Relaxed crystal structures

TiRe2 (I4/mmm), relaxed in r2SCAN:
{"group": "I4/mmm", "cell": {"a": 3.087, "c": 9.375}, "sites": [["Re", "4e", 0, 0, 0.3316], ["Ti", "2a", 0, 0, 0]]}

Ta2Os (I4/mmm), relaxed in r2SCAN:
{"group": "I4/mmm", "cell": {"a": 3.186, "c": 9.812}, "sites": [["Ta", "4e", 0, 0, 0.3366], ["Os", "2a", 0, 0, 0]]}

VRe2 (I4/mmm), relaxed in r2SCAN:
{"group": "I4/mmm", "cell": {"a": 3.038, "c": 9.178}, "sites": [["Re", "4e", 0, 0, 0.3386], ["V", "2a", 0, 0, 0]]}

TaRe2 (I4/mmm), relaxed in r2SCAN:
{"group": "I4/mmm", "cell": {"a": 3.16, "c": 9.463}, "sites": [["Re", "4e", 0, 0, 0.3344], ["Ta", "2a", 0, 0, 0]]}

V2Re (P-3m1), relaxed in r2SCAN:
{"group": "P-3m1", "cell": {"a": 4.248, "c": 5.198}, "sites": [["V", "1a", 0, 0, 0], ["V", "1b", 0, 0, 0.5], ["V", "2d", "1/3", "2/3", 0.1647], ["Re", "2d", "1/3", "2/3", 0.6708]]}

V2Re (P42/mnm), relaxed in r2SCAN:
{"group": "P4_2/mnm", "cell": {"a": 9.383, "c": 4.81}, "sites": [["Re", "2a", 0, 0, 0], ["V", "4f", 0.3959, 0.3959, 0], ["V", "8i", 0.4654, 0.1287, 0], ["Re", "8i", 0.7373, 0.0639, 0], ["V", "8j", 0.1857, 0.1857, 0.2508]]}
